Relaxed surfaces of In3Ta6C4 (P-3m1)

Miller indices refer to the conventional cell with roughly a = 3.2 Å, c = 45.4 Å. A slab's termination, or an adsorbate's site, needn't be the most stable one. Unless it was free, the lattice is the bulk crystal's, which may come from another functional.

A (0001) slab (8 C, 6 In and 12 Ta atoms), relaxed in r2SCAN:
26
Lattice="3.1509 0 0 -1.5754 2.7288 0 0 0 57.5124" pbc="T T F"
In 0 0 7.362
Ta 0 1.819 9.878
C 1.575 0.91 11.053
Ta 0 0 12.328
C 0 1.819 13.654
Ta 1.575 0.91 14.989
C 0 0 16.266
Ta 0 1.819 17.436
In 1.575 0.91 19.858
In 1.575 0.91 22.681
Ta 0 1.819 25.077
C 0 0 26.296
Ta 1.575 0.91 27.522
Ta 0 1.819 29.991
C 0 0 31.216
Ta 1.575 0.91 32.436
In 0 1.819 34.831
In 0 1.819 37.655
Ta 1.575 0.91 40.076
C 0 0 41.247
Ta 0 1.819 42.523
C 1.575 0.91 43.858
Ta 0 0 45.185
C 0 1.819 46.459
Ta 1.575 0.91 47.634
In 0 0 50.151

A (0001) slab (8 C, 6 In and 12 Ta atoms), relaxed in RPBE:
26
Lattice="3.1809 0 0 -1.5905 2.7547 0 0 0 58.0424" pbc="T T F"
In 0 0 7.343
Ta 0 1.836 9.931
C 1.59 0.918 11.108
Ta 0 0 12.395
C 0 1.836 13.728
Ta 1.59 0.918 15.069
C 0 0 16.357
Ta 0 1.836 17.531
In 1.59 0.918 19.998
In 1.59 0.918 22.88
Ta 0 1.836 25.323
C 0 0 26.545
Ta 1.59 0.918 27.774
Ta 0 1.836 30.268
C 0 0 31.498
Ta 1.59 0.918 32.719
In 0 1.836 35.162
In 0 1.836 38.044
Ta 1.59 0.918 40.512
C 0 0 41.686
Ta 0 1.836 42.973
C 1.59 0.918 44.315
Ta 0 0 45.647
C 0 1.836 46.935
Ta 1.59 0.918 48.111
In 0 0 50.699

A (0001) slab with CO added as an adsorbate (33 C, 24 In, 1 O and 48 Ta atoms), relaxed in RPBE with the first 52 atoms held:
106
Lattice="6.3618 0 0 -3.1809 5.5095 0 0 0 58.0424" pbc="T T F"
In 0 0 6.093
In 3.181 0 6.093
In -1.59 2.755 6.093
In 1.59 2.755 6.093
Ta 0 1.836 8.681
Ta 3.181 1.836 8.681
Ta -1.59 4.591 8.681
Ta 1.59 4.591 8.681
C 1.59 0.918 9.858
C 4.771 0.918 9.858
C 0 3.673 9.858
C 3.181 3.673 9.858
Ta 0 0 11.145
Ta 3.181 0 11.145
Ta -1.59 2.755 11.145
Ta 1.59 2.755 11.145
C 0 1.836 12.478
C 3.181 1.836 12.478
C -1.59 4.591 12.478
C 1.59 4.591 12.478
Ta 1.59 0.918 13.819
Ta 4.771 0.918 13.819
Ta 0 3.673 13.819
Ta 3.181 3.673 13.819
C 0 0 15.107
C 3.181 0 15.107
C -1.59 2.755 15.107
C 1.59 2.755 15.107
Ta 0 1.836 16.281
Ta 3.181 1.836 16.281
Ta -1.59 4.591 16.281
Ta 1.59 4.591 16.281
In 1.59 0.918 18.748
In 4.771 0.918 18.748
In 0 3.673 18.748
In 3.181 3.673 18.748
In 1.59 0.918 21.63
In 4.771 0.918 21.63
In 0 3.673 21.63
In 3.181 3.673 21.63
Ta 0 1.836 24.073
Ta 3.181 1.836 24.073
Ta -1.59 4.591 24.073
Ta 1.59 4.591 24.073
C 0 0 25.295
C 3.181 0 25.295
C -1.59 2.755 25.295
C 1.59 2.755 25.295
Ta 1.59 0.918 26.524
Ta 4.771 0.918 26.524
Ta 0 3.673 26.524
Ta 3.181 3.673 26.524
Ta 0.001 1.836 29.017
Ta 3.182 1.836 29.017
Ta -1.589 4.591 29.017
Ta 1.592 4.591 29.017
C -1.589 2.754 30.247
C 1.592 2.754 30.246
C -3.18 5.509 30.246
C 0.001 5.509 30.246
Ta 1.592 0.917 31.469
Ta 4.773 0.917 31.469
Ta 0.002 3.672 31.469
Ta 3.182 3.672 31.468
In 0.002 1.835 33.911
In 3.184 1.835 33.912
In -1.588 4.589 33.912
In 1.593 4.59 33.912
In 0.006 1.833 36.795
In 3.187 1.834 36.795
In -1.585 4.588 36.795
In 1.596 4.588 36.796
Ta 1.597 0.915 39.265
Ta 4.778 0.914 39.266
Ta 0.007 3.669 39.266
Ta 3.187 3.669 39.265
C -1.584 2.751 40.442
C 1.597 2.751 40.441
C -3.174 5.505 40.441
C 0.007 5.505 40.441
Ta 0.008 1.832 41.729
Ta 3.188 1.833 41.73
Ta -1.584 4.587 41.73
Ta 1.597 4.587 41.733
C 1.598 0.914 43.07
C 4.778 0.914 43.071
C 0.007 3.669 43.071
C 3.189 3.668 43.067
Ta -1.579 2.748 44.402
Ta 1.598 2.749 44.403
Ta -3.172 5.506 44.403
Ta 0.004 5.507 44.411
C 0.004 1.834 45.695
C 3.191 1.828 45.697
C -1.578 4.586 45.697
C 1.592 4.59 45.683
Ta 3.185 3.671 46.849
Ta 1.589 0.919 46.887
Ta 4.784 0.903 46.874
Ta 0.02 3.67 46.874
In 4.733 2.777 49.339
In 3.143 0.022 49.417
In 1.644 2.781 49.468
In 3.184 5.45 49.468
C 0.547 1.521 51.29
O 0.526 1.533 52.462

A (0001) slab with CO added as an adsorbate (33 C, 24 In, 1 O and 48 Ta atoms), relaxed in RPBE with the first 52 atoms held:
106
Lattice="6.3618 0 0 -3.1809 5.5095 0 0 0 58.0424" pbc="T T F"
In 0 0 6.093
In 3.181 0 6.093
In -1.59 2.755 6.093
In 1.59 2.755 6.093
Ta 0 1.836 8.681
Ta 3.181 1.836 8.681
Ta -1.59 4.591 8.681
Ta 1.59 4.591 8.681
C 1.59 0.918 9.858
C 4.771 0.918 9.858
C 0 3.673 9.858
C 3.181 3.673 9.858
Ta 0 0 11.145
Ta 3.181 0 11.145
Ta -1.59 2.755 11.145
Ta 1.59 2.755 11.145
C 0 1.836 12.478
C 3.181 1.836 12.478
C -1.59 4.591 12.478
C 1.59 4.591 12.478
Ta 1.59 0.918 13.819
Ta 4.771 0.918 13.819
Ta 0 3.673 13.819
Ta 3.181 3.673 13.819
C 0 0 15.107
C 3.181 0 15.107
C -1.59 2.755 15.107
C 1.59 2.755 15.107
Ta 0 1.836 16.281
Ta 3.181 1.836 16.281
Ta -1.59 4.591 16.281
Ta 1.59 4.591 16.281
In 1.59 0.918 18.748
In 4.771 0.918 18.748
In 0 3.673 18.748
In 3.181 3.673 18.748
In 1.59 0.918 21.63
In 4.771 0.918 21.63
In 0 3.673 21.63
In 3.181 3.673 21.63
Ta 0 1.836 24.073
Ta 3.181 1.836 24.073
Ta -1.59 4.591 24.073
Ta 1.59 4.591 24.073
C 0 0 25.295
C 3.181 0 25.295
C -1.59 2.755 25.295
C 1.59 2.755 25.295
Ta 1.59 0.918 26.524
Ta 4.771 0.918 26.524
Ta 0 3.673 26.524
Ta 3.181 3.673 26.524
Ta 0 1.836 29.017
Ta 3.181 1.836 29.017
Ta -1.59 4.591 29.017
Ta 1.591 4.591 29.017
C 0 0 30.245
C 3.181 0 30.245
C -1.59 2.755 30.245
C 1.591 2.755 30.245
Ta 1.591 0.918 31.468
Ta 4.772 0.918 31.468
Ta 0 3.673 31.468
Ta 3.181 3.673 31.468
In 0 1.836 33.909
In 3.181 1.836 33.909
In -1.59 4.591 33.909
In 1.591 4.591 33.909
In 0 1.836 36.792
In 3.181 1.836 36.792
In -1.59 4.591 36.792
In 1.591 4.591 36.792
Ta 1.591 0.917 39.263
Ta 4.772 0.917 39.263
Ta 0.001 3.672 39.263
Ta 3.181 3.672 39.263
C -1.59 2.754 40.437
C 1.591 2.754 40.437
C -3.18 5.509 40.437
C 0 5.509 40.437
Ta 0 1.836 41.727
Ta 3.181 1.836 41.727
Ta -1.59 4.59 41.727
Ta 1.591 4.59 41.727
C 1.591 0.917 43.067
C 4.772 0.917 43.067
C 0 3.672 43.067
C 3.181 3.672 43.067
Ta -1.59 2.754 44.4
Ta 1.591 2.754 44.399
Ta -3.18 5.509 44.399
Ta 0 5.509 44.399
C 0 1.836 45.689
C 3.182 1.836 45.689
C -1.59 4.59 45.689
C 1.591 4.59 45.688
Ta 1.591 0.918 46.866
Ta 4.772 0.917 46.866
Ta 0.001 3.672 46.866
Ta 3.181 3.673 46.866
In 0.001 0 49.47
In 3.181 0 49.467
In 1.591 2.752 49.47
In 4.771 2.753 49.458
C -2.877 5.056 54.188
O 6.058 0.312 54.774
